Relaxed structures from a DFT study of the C54 TiSi2(001) / 3.4 C atoms per nm² / C54 TiSi2(001) junction

They can include metastable forms and reference structures, such as a clean host or a free molecule. Learned potentials proposed many of the starting structures, and made any amorphous part.

The stack (C2Si60Ti30), relaxed in r2SCAN under constraints:
92
Lattice="8.2279 0 0 -4.1139 7.1682 0 0 0 33" pbc="T T F"
Ti 2.057 1.195 6.5
Si 4.834 1.195 6.5
Si 7.508 1.195 6.5
Ti -2.057 3.584 6.5
Si 0.72 3.584 6.5
Si 3.394 3.584 6.5
Si -3.394 5.973 6.5
Si -0.72 5.973 6.5
Ti 2.057 5.973 6.5
Ti 0 0 8.63
Si 2.777 0 8.63
Si 5.451 0 8.63
Si -1.337 2.389 8.63
Si 1.337 2.389 8.63
Ti 4.114 2.389 8.63
Ti 0 4.779 8.63
Si 2.777 4.779 8.63
Si 5.451 4.779 8.63
Si 0.72 1.212 10.786
Si 3.389 1.204 10.775
Ti 6.171 1.19 10.77
Si -0.728 3.574 10.796
Ti 2.058 3.59 10.78
Si 4.841 3.588 10.754
Ti -2.053 5.973 10.773
Si 0.744 5.967 10.777
Si 3.374 5.979 10.772
Si 1.347 0.036 12.889
Si 6.929 0 12.926
Si 2.751 2.374 12.901
Si 5.467 2.412 12.864
Si -1.319 4.786 12.938
Ti 4.131 4.782 12.88
Ti -0.029 7.137 12.887
Ti 0.002 2.393 12.975
Si 1.302 4.774 12.953
Si 5.059 1.086 14.843
Si 3.355 3.672 14.965
Si -3.462 6.069 14.988
Ti 2.068 1.234 15.125
Ti 6.095 3.574 15.096
Si 0.649 3.685 15.139
Si -0.737 5.95 15.117
Si -0.629 1.132 15.164
Ti 2.076 5.985 15.164
C 4.218 2.283 15.967
C 3.908 5.082 16.505
Ti 6.05 1.381 17.308
Si -0.751 3.681 17.333
Ti -2.17 6.131 17.347
Si 0.527 6.234 17.308
Si 0.635 1.415 17.355
Ti 2.031 3.791 17.376
Si 3.36 1.297 17.484
Si 4.771 3.693 17.507
Si 3.066 6.28 17.629
Si 5.31 0.197 19.546
Si -1.404 2.592 19.519
Si 1.217 2.58 19.534
Ti -0.104 4.973 19.497
Ti -0.073 0.228 19.585
Si 2.665 0.161 19.583
Ti 3.994 2.583 19.592
Si -2.853 4.991 19.571
Si 2.659 4.954 19.608
Ti 1.951 1.393 21.699
Si 4.752 1.386 21.7
Si 7.381 1.399 21.695
Ti -2.16 3.776 21.692
Si 0.626 3.792 21.676
Si 3.285 3.778 21.718
Si -3.491 6.162 21.697
Si -0.822 6.154 21.686
Ti 1.955 6.176 21.703
Si 1.235 0.198 23.842
Ti 4.012 0.198 23.842
Si 6.789 0.198 23.842
Ti -0.102 2.587 23.842
Si 2.675 2.587 23.842
Si 5.349 2.587 23.842
Si -1.439 4.976 23.842
Si 1.235 4.976 23.842
Ti 4.012 4.976 23.842
Si 0.618 1.392 25.972
Si 3.292 1.392 25.972
Ti 6.069 1.392 25.972
Si -0.822 3.782 25.972
Ti 1.955 3.782 25.972
Si 4.732 3.782 25.972
Ti -2.159 6.171 25.972
Si 0.618 6.171 25.972
Si 3.292 6.171 25.972

The stack (C2Si60Ti30), relaxed in r2SCAN under constraints:
92
Lattice="8.2279 0 0 -4.1139 7.1682 0 0 0 33" pbc="T T F"
Ti 2.057 1.195 6.5
Si 4.834 1.195 6.5
Si 7.508 1.195 6.5
Ti -2.057 3.584 6.5
Si 0.72 3.584 6.5
Si 3.394 3.584 6.5
Si -3.394 5.973 6.5
Si -0.72 5.973 6.5
Ti 2.057 5.973 6.5
Ti 0 0 8.63
Si 2.777 0 8.63
Si 5.451 0 8.63
Si -1.337 2.389 8.63
Si 1.337 2.389 8.63
Ti 4.114 2.389 8.63
Ti 0 4.779 8.63
Si 2.777 4.779 8.63
Si 5.451 4.779 8.63
Si 0.734 1.194 10.757
Si 3.399 1.186 10.791
Ti 6.176 1.195 10.789
Si -0.726 3.593 10.782
Ti 2.063 3.579 10.752
Si 4.853 3.565 10.774
Ti -2.057 5.974 10.778
Si 0.714 5.991 10.781
Si 3.381 5.983 10.764
Si 1.37 4.795 12.849
Si 1.35 0.058 12.873
Ti -0.013 2.357 12.878
Si 2.761 2.374 12.888
Si 5.435 2.389 12.937
Si -1.358 4.783 12.923
Ti 4.103 4.78 12.862
Si 2.784 7.153 12.925
Ti 4.116 0.004 12.958
Si 0.467 3.742 14.812
Si 3.513 3.571 14.947
Si -3.352 5.986 14.945
Ti 2.089 1.228 15.123
Si 4.893 1.189 15.116
Si 7.539 1.169 15.092
Ti 2.078 5.906 15.089
Si -0.744 6.013 15.128
Ti -2.06 3.604 15.15
C 1.891 3.637 15.973
C 4.473 4.723 16.419
Ti 0.196 4.757 17.242
Si 2.938 0.023 17.3
Si 5.585 0.004 17.276
Si -1.12 2.347 17.264
Ti 4.285 2.455 17.303
Ti -3.953 7.132 17.269
Si 1.488 2.375 17.447
Si 2.851 4.79 17.445
Si -2.331 4.619 17.58
Ti 6.361 1.189 19.434
Si 0.9 1.135 19.519
Si 3.58 1.207 19.467
Si -0.506 3.578 19.469
Ti 2.261 3.581 19.53
Si 4.994 3.565 19.543
Ti -1.851 6.004 19.514
Si 0.929 5.971 19.455
Si 3.603 5.986 19.504
Si 7.079 0.006 21.601
Ti 0.193 2.386 21.614
Si 2.983 2.377 21.629
Si 5.65 2.369 21.611
Si -1.138 4.767 21.61
Si 1.51 4.795 21.619
Ti 4.301 4.781 21.64
Si -2.598 7.166 21.636
Ti 0.187 7.166 21.603
Si -0.528 1.192 23.762
Ti 2.249 1.192 23.762
Si 5.026 1.192 23.762
Ti -1.865 3.582 23.762
Si 0.912 3.582 23.762
Si 3.586 3.582 23.762
Si -3.202 5.971 23.762
Si -0.528 5.971 23.762
Ti 2.249 5.971 23.762
Si -1.145 2.387 25.892
Si 1.529 2.387 25.892
Ti 4.306 2.387 25.892
Si -2.585 4.776 25.892
Ti 0.192 4.776 25.892
Si 2.969 4.776 25.892
Ti -3.922 7.166 25.892
Si -1.145 7.166 25.892
Si 1.529 7.166 25.892

The stack (C2Si60Ti30), relaxed in r2SCAN under constraints:
92
Lattice="8.2279 0 0 -4.1139 7.1682 0 0 0 33" pbc="T T F"
Ti 2.057 1.195 6.5
Si 4.834 1.195 6.5
Si 7.508 1.195 6.5
Ti -2.057 3.584 6.5
Si 0.72 3.584 6.5
Si 3.394 3.584 6.5
Si -3.394 5.973 6.5
Si -0.72 5.973 6.5
Ti 2.057 5.973 6.5
Ti 0 0 8.63
Si 2.777 0 8.63
Si 5.451 0 8.63
Si -1.337 2.389 8.63
Si 1.337 2.389 8.63
Ti 4.114 2.389 8.63
Ti 0 4.779 8.63
Si 2.777 4.779 8.63
Si 5.451 4.779 8.63
Si 0.726 1.2 10.788
Si 3.367 1.207 10.767
Ti 6.172 1.194 10.776
Si -0.707 3.57 10.776
Ti 2.056 3.577 10.782
Si 4.834 3.596 10.758
Ti -2.057 5.984 10.756
Si 0.732 5.964 10.773
Si 3.385 5.978 10.781
Si -1.414 4.732 12.838
Si 1.377 0.012 12.911
Si 6.91 0.005 12.919
Ti -0.019 2.374 12.937
Si 2.8 2.379 12.943
Si 5.427 2.437 12.858
Si 1.35 4.759 12.915
Ti 4.095 4.771 12.906
Ti 0.006 7.167 12.868
Si -0.504 5.744 14.796
Si 4.708 6.095 14.933
Si 4.841 1.228 14.97
Si 7.426 1.221 15.119
Si 0.754 3.524 15.103
Si 3.361 3.617 15.079
Ti 6.124 3.599 15.099
Ti 2.067 5.967 15.09
Ti 2.131 1.165 15.158
C -1.948 5.643 15.987
C 3.853 0.742 16.491
Ti -0.108 4.764 17.244
Ti 8.144 0.039 17.289
Si -1.348 2.411 17.308
Si 1.238 2.423 17.294
Ti 4.115 2.521 17.338
Si 2.771 4.816 17.271
Si 1.27 7.095 17.337
Si -1.574 7.006 17.385
Si 5.394 4.752 17.464
Ti 2.015 3.615 19.435
Si 0.634 5.996 19.444
Si 0.656 1.229 19.465
Si 3.318 1.235 19.525
Ti 6.093 1.226 19.452
Si -0.79 3.611 19.465
Ti -2.128 6.012 19.532
Si 3.295 6.018 19.474
Si 4.782 3.582 19.584
Si 1.257 0.049 21.625
Ti 4.054 0.022 21.624
Si 6.831 0.042 21.596
Ti -0.058 2.424 21.608
Si 2.715 2.424 21.601
Si 5.399 2.403 21.628
Si -1.373 4.795 21.623
Si 1.272 4.799 21.593
Ti 4.047 4.824 21.628
Ti 1.998 1.226 23.758
Si 4.775 1.226 23.758
Si 7.449 1.226 23.758
Si 0.661 3.615 23.758
Si 3.335 3.615 23.758
Ti 6.112 3.615 23.758
Si -0.779 6.005 23.758
Ti 1.998 6.005 23.758
Si 4.775 6.005 23.758
Si 2.718 0.031 25.888
Si 5.392 0.031 25.888
Ti 8.169 0.031 25.888
Si 1.278 2.42 25.888
Ti 4.055 2.42 25.888
Si 6.832 2.42 25.888
Ti -0.059 4.81 25.888
Si 2.718 4.81 25.888
Si 5.392 4.81 25.888

The stack (C2Si60Ti30), relaxed in r2SCAN under constraints:
92
Lattice="8.2279 0 0 -4.1139 7.1682 0 0 0 33" pbc="T T F"
Ti 2.057 1.195 6.5
Si 4.834 1.195 6.5
Si 7.508 1.195 6.5
Ti -2.057 3.584 6.5
Si 0.72 3.584 6.5
Si 3.394 3.584 6.5
Si -3.394 5.973 6.5
Si -0.72 5.973 6.5
Ti 2.057 5.973 6.5
Ti 0 0 8.63
Si 2.777 0 8.63
Si 5.451 0 8.63
Si -1.337 2.389 8.63
Si 1.337 2.389 8.63
Ti 4.114 2.389 8.63
Ti 0 4.779 8.63
Si 2.777 4.779 8.63
Si 5.451 4.779 8.63
Si 0.735 1.19 10.777
Si 3.373 1.203 10.776
Ti 6.168 1.195 10.757
Si -0.732 3.586 10.767
Ti 2.054 3.583 10.772
Si 4.835 3.601 10.793
Ti -2.058 5.977 10.773
Si 0.727 5.973 10.767
Si 3.392 5.956 10.791
Ti 0.007 2.398 12.89
Si 2.795 2.408 12.939
Si 5.454 2.412 12.878
Si -1.355 4.749 12.893
Si 1.355 4.814 12.89
Si 2.769 7.141 12.874
Si -2.8 7.155 12.939
Ti -0.008 7.165 12.889
Ti 4.116 4.781 12.986
Si 7.546 1.129 14.972
Si 4.778 1.25 14.981
Si 0.692 3.68 15
Si -0.699 5.897 15.005
Ti 2.029 1.218 15.128
Ti -2.005 3.528 15.158
Si 3.46 3.491 15.154
Ti 1.999 6.035 15.163
Si -3.46 6.075 15.154
C -0.054 2.404 16.446
C 0.1 7.096 16.46
Ti 2.026 3.526 17.349
Si 4.757 3.639 17.347
Si 3.489 5.895 17.344
Ti 6.177 1.179 17.378
Ti -2.014 5.996 17.35
Si 3.332 1.242 17.543
Si 0.807 1.106 17.56
Si -0.916 3.65 17.597
Si 0.957 5.869 17.616
Si 5.467 0.013 19.612
Si -1.341 2.347 19.604
Si 1.347 2.386 19.597
Ti 4.136 2.394 19.576
Ti 0.007 4.76 19.62
Si 2.821 4.76 19.555
Si 5.425 4.762 19.552
Si -1.332 7.139 19.594
Ti 4.104 7.128 19.583
Ti 2.064 1.177 21.717
Si 4.844 1.187 21.729
Si 7.511 1.171 21.728
Si 0.743 3.562 21.734
Si 3.382 3.568 21.719
Ti 6.177 3.569 21.713
Si -3.367 5.952 21.721
Si -0.728 5.961 21.732
Ti 2.066 5.954 21.715
Ti 0.006 2.372 23.866
Si 2.783 2.372 23.866
Si 5.457 2.372 23.866
Si -1.331 4.762 23.866
Si 1.343 4.762 23.866
Ti 4.12 4.762 23.866
Si -2.771 7.151 23.866
Ti 0.006 7.151 23.866
Si 2.783 7.151 23.866
Si 0.726 1.178 25.997
Si 3.4 1.178 25.997
Ti 6.177 1.178 25.997
Si -0.714 3.567 25.997
Ti 2.063 3.567 25.997
Si 4.84 3.567 25.997
Ti -2.051 5.957 25.997
Si 0.726 5.957 25.997
Si 3.4 5.957 25.997

The stack (C2Si60Ti30), relaxed in r2SCAN under constraints:
92
Lattice="8.2279 0 0 -4.1139 7.1682 0 0 0 33" pbc="T T F"
Ti 2.057 1.195 6.5
Si 4.834 1.195 6.5
Si 7.508 1.195 6.5
Ti -2.057 3.584 6.5
Si 0.72 3.584 6.5
Si 3.394 3.584 6.5
Si -3.394 5.973 6.5
Si -0.72 5.973 6.5
Ti 2.057 5.973 6.5
Ti 0 0 8.63
Si 2.777 0 8.63
Si 5.451 0 8.63
Si -1.337 2.389 8.63
Si 1.337 2.389 8.63
Ti 4.114 2.389 8.63
Ti 0 4.779 8.63
Si 2.777 4.779 8.63
Si 5.451 4.779 8.63
Si 0.728 5.953 10.748
Si 0.736 1.187 10.787
Si 3.366 1.219 10.755
Ti 6.172 1.188 10.8
Si -0.704 3.581 10.765
Ti 2.063 3.578 10.771
Si 4.818 3.603 10.785
Ti -2.061 5.985 10.77
Si 3.392 5.973 10.813
Ti 4.126 0.029 12.815
Si -1.329 4.753 12.84
Si 1.284 0.002 12.947
Ti -0.032 2.337 12.904
Si 2.817 2.387 12.925
Si 5.467 2.472 12.883
Si 1.305 4.77 12.867
Ti 4.124 4.784 12.976
Si 2.776 7.127 12.986
Si -0.814 6.133 14.836
Si 4.846 1.272 14.945
Si 0.926 3.382 14.933
Ti 2.11 1.174 15.181
Si 7.454 1.167 15.18
Ti -1.94 3.615 15.164
Si 3.393 3.592 15.171
Ti 1.837 5.911 15.204
Si -3.313 5.957 15.187
C -0.045 4.713 15.608
C 4.124 0.246 16.402
Ti 4.112 2.305 17.348
Si -1.327 2.335 17.399
Si 1.319 2.327 17.391
Si 2.824 4.711 17.383
Si 5.397 4.726 17.372
Ti 4.101 7.119 17.353
Ti -0.007 4.724 17.549
Si 2.628 0.085 17.569
Si 1.459 7.003 17.583
Si 0.713 1.146 19.538
Si 4.827 3.527 19.532
Si 3.397 5.926 19.538
Si 3.422 1.176 19.594
Ti 6.173 1.163 19.569
Si -0.771 3.505 19.617
Ti 2.037 3.543 19.551
Ti -2.054 5.905 19.557
Si 0.689 5.952 19.641
Ti 0 2.332 21.705
Si 5.427 2.349 21.7
Si 2.77 2.354 21.694
Si -1.324 4.727 21.711
Si 1.325 4.723 21.709
Ti 4.104 4.729 21.684
Si -2.794 7.117 21.686
Ti -0.011 7.13 21.726
Si 2.787 7.114 21.693
Ti 2.051 1.146 23.845
Si 4.828 1.146 23.845
Si 7.502 1.146 23.845
Si 0.714 3.536 23.845
Si 3.388 3.536 23.845
Ti 6.165 3.536 23.845
Si -3.4 5.925 23.845
Si -0.726 5.925 23.845
Ti 2.051 5.925 23.845
Si -1.343 2.341 25.976
Si 1.331 2.341 25.976
Ti 4.108 2.341 25.976
Ti -0.006 4.73 25.976
Si 2.771 4.73 25.976
Si 5.445 4.73 25.976
Si -1.343 7.12 25.976
Si 1.331 7.12 25.976
Ti 4.108 7.12 25.976

The stack (C2Si60Ti30), relaxed in r2SCAN under constraints:
92
Lattice="8.2279 0 0 -4.1139 7.1682 0 0 0 33" pbc="T T F"
Ti 2.057 1.195 6.5
Si 4.834 1.195 6.5
Si 7.508 1.195 6.5
Ti -2.057 3.584 6.5
Si 0.72 3.584 6.5
Si 3.394 3.584 6.5
Si -3.394 5.973 6.5
Si -0.72 5.973 6.5
Ti 2.057 5.973 6.5
Ti 0 0 8.63
Si 2.777 0 8.63
Si 5.451 0 8.63
Si -1.337 2.389 8.63
Si 1.337 2.389 8.63
Ti 4.114 2.389 8.63
Ti 0 4.779 8.63
Si 2.777 4.779 8.63
Si 5.451 4.779 8.63
Si 0.738 1.191 10.786
Si 3.381 1.202 10.754
Ti 6.17 1.184 10.786
Si -0.712 3.572 10.776
Ti 2.058 3.584 10.762
Si 4.829 3.595 10.776
Ti -2.054 5.984 10.785
Si 0.735 5.965 10.754
Si 3.378 5.976 10.787
Ti 0.001 7.167 12.846
Ti -0.021 2.363 12.93
Si 2.733 2.37 12.878
Si 5.462 2.435 12.866
Si -1.345 4.732 12.865
Si 1.386 4.797 12.878
Ti 4.138 4.803 12.931
Si 1.316 0.022 12.952
Si 2.801 7.145 12.952
Si 4.86 1.185 14.939
Si 3.552 3.453 14.889
Si 0.564 3.715 14.887
Si -0.742 5.982 14.938
Si 7.449 1.178 15.137
Ti -2.055 3.583 15.129
Si -3.329 5.989 15.137
Ti 2.121 1.229 15.152
Ti 1.996 5.938 15.153
C 2.055 3.587 16.079
C 0.008 7.163 16.362
Si -1.272 2.405 17.304
Ti 4.056 2.353 17.29
Ti 0.067 4.813 17.289
Si 5.392 4.762 17.304
Ti -4.11 7.167 17.313
Si 1.317 2.398 17.503
Si 2.805 4.769 17.503
Si 2.625 0.129 17.552
Si 1.499 7.035 17.555
Ti 6.198 1.219 19.511
Si -0.738 3.605 19.489
Si 4.861 3.56 19.49
Ti -2.076 5.947 19.51
Si 0.715 1.148 19.576
Si 3.444 1.212 19.563
Ti 2.061 3.583 19.595
Si 0.677 5.953 19.564
Si 3.408 6.018 19.577
Si 6.888 0.011 21.666
Ti 0.006 2.399 21.656
Si 2.796 2.381 21.688
Si 5.438 2.391 21.655
Si -1.316 4.775 21.654
Si 1.327 4.786 21.688
Ti 4.116 4.767 21.656
Si -2.766 7.156 21.666
Ti 0.004 7.167 21.68
Ti 2.062 1.193 23.811
Si 4.839 1.193 23.811
Si 7.513 1.193 23.811
Ti -2.052 3.583 23.811
Si 0.725 3.583 23.811
Si 3.399 3.583 23.811
Si -3.389 5.972 23.811
Si -0.715 5.972 23.811
Ti 2.062 5.972 23.811
Si -1.332 2.388 25.942
Si 1.342 2.388 25.942
Ti 4.119 2.388 25.942
Ti 0.005 4.778 25.942
Si 2.782 4.778 25.942
Si 5.456 4.778 25.942
Ti -4.109 7.167 25.942
Si -1.332 7.167 25.942
Si 1.342 7.167 25.942

The stack (C2Si60Ti30), relaxed in r2SCAN under constraints:
92
Lattice="8.2279 0 0 -4.1139 7.1682 0 0 0 33" pbc="T T F"
Ti 2.057 1.195 6.5
Si 4.834 1.195 6.5
Si 7.508 1.195 6.5
Ti -2.057 3.584 6.5
Si 0.72 3.584 6.5
Si 3.394 3.584 6.5
Si -3.394 5.973 6.5
Si -0.72 5.973 6.5
Ti 2.057 5.973 6.5
Ti 0 0 8.63
Si 2.777 0 8.63
Si 5.451 0 8.63
Si -1.337 2.389 8.63
Si 1.337 2.389 8.63
Ti 4.114 2.389 8.63
Ti 0 4.779 8.63
Si 2.777 4.779 8.63
Si 5.451 4.779 8.63
Si 0.74 1.195 10.778
Si 3.372 1.189 10.784
Ti 6.168 1.206 10.768
Si -0.728 3.587 10.772
Ti 2.061 3.578 10.77
Si 4.847 3.588 10.788
Ti -2.063 5.976 10.776
Si 0.72 5.982 10.768
Si 3.377 5.971 10.777
Ti 4.139 0.015 12.928
Si 6.927 0.044 12.882
Ti -0.007 2.373 12.909
Si 2.818 2.4 12.94
Si 5.436 2.384 12.942
Si -1.388 4.757 12.889
Si 1.327 4.774 12.855
Ti 4.1 4.783 12.934
Si -2.783 7.161 12.945
Si 0.868 3.538 14.92
Si -0.863 6.029 14.93
Ti 2.046 5.986 14.968
Si 7.569 1.141 15.099
Ti 2.071 1.207 15.131
Si 4.799 1.286 15.132
Si 3.486 3.502 15.123
Ti -2.01 3.593 15.124
Si -3.431 6.049 15.105
C -0.245 4.614 16.028
C 2.104 6.027 16.92
Si 3.468 1.096 17.327
Si 0.68 1.308 17.34
Ti 1.989 3.808 17.341
Ti -2.001 5.911 17.331
Ti 6.198 1.075 17.373
Si 4.789 3.597 17.354
Si -0.711 3.492 17.543
Si 3.727 5.834 17.634
Si 0.502 6.079 17.736
Si 1.331 2.409 19.54
Ti 0.057 0.05 19.63
Si 2.77 0.033 19.554
Si -1.332 2.335 19.646
Ti 4.122 2.377 19.551
Si 5.463 4.736 19.574
Si 5.475 0.026 19.718
Ti -0.03 4.743 19.703
Si 2.803 4.782 19.678
Ti 2.051 1.194 21.739
Si 4.828 1.213 21.746
Si 3.396 3.565 21.735
Si -3.38 5.96 21.743
Si 7.505 1.184 21.773
Ti -2.043 3.584 21.762
Si 0.755 3.563 21.777
Si -0.734 5.994 21.77
Ti 2.061 5.966 21.807
Ti 0.003 2.389 23.907
Si 2.78 2.389 23.907
Si 5.454 2.389 23.907
Si -1.334 4.778 23.907
Si 1.34 4.778 23.907
Ti 4.117 4.778 23.907
Si -2.774 7.167 23.907
Ti 0.003 7.167 23.907
Si 2.78 7.167 23.907
Si 0.723 1.194 26.037
Si 3.397 1.194 26.037
Ti 6.174 1.194 26.037
Si -0.717 3.583 26.037
Ti 2.06 3.583 26.037
Si 4.837 3.583 26.037
Ti -2.054 5.973 26.037
Si 0.723 5.973 26.037
Si 3.397 5.973 26.037

The stack (C2Si60Ti30), relaxed in r2SCAN under constraints:
92
Lattice="8.2279 0 0 -4.1139 7.1682 0 0 0 33" pbc="T T F"
Ti 2.057 1.195 6.5
Si 4.834 1.195 6.5
Si 7.508 1.195 6.5
Ti -2.057 3.584 6.5
Si 0.72 3.584 6.5
Si 3.394 3.584 6.5
Si -3.394 5.973 6.5
Si -0.72 5.973 6.5
Ti 2.057 5.973 6.5
Ti 0 0 8.63
Si 2.777 0 8.63
Si 5.451 0 8.63
Si -1.337 2.389 8.63
Si 1.337 2.389 8.63
Ti 4.114 2.389 8.63
Ti 0 4.779 8.63
Si 2.777 4.779 8.63
Si 5.451 4.779 8.63
Si 0.734 1.19 10.768
Si 3.387 1.198 10.772
Ti 6.171 1.194 10.78
Si -0.722 3.58 10.767
Ti 2.057 3.585 10.77
Si 4.84 3.585 10.782
Ti -2.056 5.974 10.772
Si 0.72 5.977 10.766
Si 3.384 5.977 10.783
Ti 4.121 0.006 12.894
Si 6.899 0.006 12.924
Ti -0.006 2.373 12.891
Si 2.772 2.39 12.892
Si 5.437 2.389 12.912
Si -1.363 4.75 12.874
Si 1.375 4.811 12.874
Ti 4.109 4.782 12.926
Si -2.791 7.164 12.892
Si 0.549 3.722 14.879
Ti 2.069 1.166 15.035
Si 3.435 3.583 15.031
Si -0.735 5.941 14.956
Si 4.886 1.188 15.052
Si 7.483 1.2 15.072
Ti 6.143 3.589 15.07
Si -3.372 5.975 15.054
Ti 2.058 5.985 15.071
Si 1.647 3.092 16.764
C 1.958 1.35 17.118
Si -1.148 6.944 17.054
Si 5.448 0.031 17.239
Si -1.303 2.415 17.232
Ti 4.114 2.39 17.235
Ti 0.026 4.814 17.233
Si 5.473 4.791 17.22
Ti 0.131 0.061 17.266
Si 2.946 4.965 17.287
C 1.985 0.98 18.535
Ti 6.173 1.223 19.382
Si -0.691 3.6 19.392
Ti 2.077 3.588 19.39
Si 4.886 3.642 19.401
Ti -2.03 6.041 19.391
Si 0.76 6.001 19.423
Si 3.393 6 19.454
Si 3.561 1.33 19.607
Si 0.498 1.127 19.654
Si 1.339 4.802 21.548
Si 1.389 0.018 21.604
Ti 4.134 0.009 21.592
Si 6.893 0.03 21.577
Si 2.743 2.435 21.597
Si 5.446 2.427 21.559
Ti -0.003 2.452 21.602
Si -1.307 4.814 21.552
Ti 4.127 4.804 21.564
Ti 2.067 1.225 23.723
Si 4.844 1.225 23.723
Si 7.518 1.225 23.723
Ti -2.047 3.614 23.723
Si 0.73 3.614 23.723
Si 3.404 3.614 23.723
Si -3.384 6.004 23.723
Si -0.71 6.004 23.723
Ti 2.067 6.004 23.723
Ti 0.01 0.03 25.853
Si 2.787 0.03 25.853
Si 5.461 0.03 25.853
Si -1.327 2.42 25.853
Si 1.347 2.42 25.853
Ti 4.124 2.42 25.853
Ti 0.01 4.809 25.853
Si 2.787 4.809 25.853
Si 5.461 4.809 25.853

The stack (C2Si60Ti30), relaxed in r2SCAN under constraints:
92
Lattice="8.2279 0 0 -4.1139 7.1682 0 0 0 33" pbc="T T F"
Ti 2.057 1.195 6.5
Si 4.834 1.195 6.5
Si 7.508 1.195 6.5
Ti -2.057 3.584 6.5
Si 0.72 3.584 6.5
Si 3.394 3.584 6.5
Si -3.394 5.973 6.5
Si -0.72 5.973 6.5
Ti 2.057 5.973 6.5
Ti 0 0 8.63
Si 2.777 0 8.63
Si 5.451 0 8.63
Si -1.337 2.389 8.63
Si 1.337 2.389 8.63
Ti 4.114 2.389 8.63
Ti 0 4.779 8.63
Si 2.777 4.779 8.63
Si 5.451 4.779 8.63
Si 0.731 1.181 10.774
Si 3.384 1.208 10.774
Ti 6.171 1.195 10.76
Si -0.742 3.593 10.764
Ti 2.052 3.593 10.788
Si 4.831 3.589 10.781
Ti -2.051 5.965 10.788
Si 0.743 5.964 10.764
Si 3.398 5.968 10.782
Ti 0.043 2.429 12.857
Si 2.777 2.417 12.915
Si 5.536 2.412 12.884
Si -1.315 4.758 12.943
Si 1.317 4.798 12.943
Ti 4.115 4.778 12.93
Si -2.775 7.14 12.915
Ti -0.042 7.128 12.857
Si 2.693 7.145 12.884
Si -0.372 0.995 14.774
Si 4.488 1.393 14.774
Ti 2.058 1.194 15.085
Ti -1.99 3.517 15.14
Si 0.757 3.601 15.1
Si 3.366 3.633 15.127
Si -3.364 5.923 15.127
Si -0.755 5.955 15.1
Ti 1.992 6.04 15.14
C 5.543 0.85 16.116
C 6.8 1.538 16.116
Ti -0.042 0.077 17.259
Ti 4.158 2.311 17.259
Si 1.373 2.412 17.268
Si 5.443 4.747 17.292
Ti 0.001 4.778 17.327
Si 2.787 4.809 17.292
Si -1.371 7.144 17.268
Si -1.249 2.568 17.598
Si 1.251 6.988 17.598
Si 0.727 1.212 19.455
Si 3.39 1.176 19.455
Ti 2.081 3.58 19.453
Si 4.848 3.569 19.467
Ti -2.079 5.976 19.453
Si 3.383 5.986 19.467
Ti 6.172 1.194 19.578
Si -0.683 3.674 19.604
Si 0.686 5.882 19.604
Si 1.326 0.008 21.6
Ti 4.114 0.006 21.633
Ti 0.002 2.381 21.633
Si 2.79 2.379 21.6
Si 5.434 2.406 21.638
Si 1.372 4.742 21.648
Si -1.369 4.813 21.648
Ti 4.115 4.778 21.609
Si 2.796 7.15 21.638
Ti 2.058 1.194 23.771
Si 4.835 1.194 23.771
Si 7.509 1.194 23.771
Ti -2.056 3.583 23.771
Si 0.721 3.583 23.771
Si 3.395 3.583 23.771
Si -3.393 5.973 23.771
Si -0.719 5.973 23.771
Ti 2.058 5.973 23.771
Si -1.336 2.388 25.902
Si 1.338 2.388 25.902
Ti 4.115 2.388 25.902
Ti 0.001 4.778 25.902
Si 2.778 4.778 25.902
Si 5.452 4.778 25.902
Ti -4.113 7.167 25.902
Si -1.336 7.167 25.902
Si 1.338 7.167 25.902

The stack (C2Si60Ti30), relaxed in r2SCAN under constraints:
92
Lattice="8.2279 0 0 -4.1139 7.1682 0 0 0 33" pbc="T T F"
Ti 2.057 1.195 6.5
Si 4.834 1.195 6.5
Si 7.508 1.195 6.5
Ti -2.057 3.584 6.5
Si 0.72 3.584 6.5
Si 3.394 3.584 6.5
Si -3.394 5.973 6.5
Si -0.72 5.973 6.5
Ti 2.057 5.973 6.5
Ti 0 0 8.63
Si 2.777 0 8.63
Si 5.451 0 8.63
Si -1.337 2.389 8.63
Si 1.337 2.389 8.63
Ti 4.114 2.389 8.63
Ti 0 4.779 8.63
Si 2.777 4.779 8.63
Si 5.451 4.779 8.63
Si 0.738 1.186 10.767
Si 3.395 1.183 10.778
Ti 6.172 1.19 10.785
Si -0.733 3.596 10.775
Ti 2.057 3.584 10.754
Si 4.847 3.572 10.775
Ti -2.057 5.978 10.785
Si 0.72 5.985 10.778
Si 3.377 5.982 10.767
Si 1.329 0.019 12.923
Ti 4.114 0 12.935
Ti -0.005 2.381 12.876
Si 2.731 2.372 12.87
Si 5.45 2.38 12.918
Si -1.336 4.788 12.918
Si 1.383 4.796 12.87
Ti 4.119 4.787 12.876
Si 2.785 7.149 12.923
Si 3.574 3.45 14.855
Si 0.541 3.718 14.855
Si 7.47 1.228 15.012
Si -3.355 5.94 15.012
Si 4.851 1.163 15.104
Ti 2.055 1.258 15.109
Ti -2.057 3.584 15.097
Ti 2.06 5.91 15.109
Si -0.736 6.005 15.104
C 2.057 3.584 16.022
Ti 0.001 0 17.082
Si -1.278 2.406 17.226
Si 5.393 4.761 17.226
Si 5.395 0.011 17.266
Ti 4.071 2.406 17.259
Ti 0.044 4.761 17.259
Si -1.28 7.156 17.266
Si 1.332 2.407 17.441
Si 2.783 4.76 17.441
C 4.114 7.166 19.011
Ti 6.315 1.14 19.448
Ti -2.2 6.026 19.448
Si 3.405 1.181 19.471
Si -0.752 3.6 19.48
Si 4.867 3.567 19.48
Si 0.71 5.986 19.471
Ti 2.058 3.583 19.564
Si 0.932 1.32 19.79
Si 3.181 5.845 19.792
Si 5.452 2.365 21.643
Si -1.337 4.801 21.643
Ti -0.016 2.428 21.745
Si 2.835 2.37 21.704
Ti 4.131 4.737 21.746
Si 1.28 4.796 21.704
Ti 0.001 7.167 21.678
Si 6.897 0.023 21.774
Si -2.783 7.143 21.773
Ti 2.058 1.193 23.863
Si 4.835 1.193 23.863
Si 7.509 1.193 23.863
Ti -2.056 3.583 23.863
Si 0.721 3.583 23.863
Si 3.395 3.583 23.863
Si -3.393 5.972 23.863
Si -0.719 5.972 23.863
Ti 2.058 5.972 23.863
Si -1.336 2.388 25.994
Si 1.338 2.388 25.994
Ti 4.115 2.388 25.994
Ti 0.001 4.777 25.994
Si 2.778 4.777 25.994
Si 5.452 4.777 25.994
Ti -4.113 7.167 25.994
Si -1.336 7.167 25.994
Si 1.338 7.167 25.994
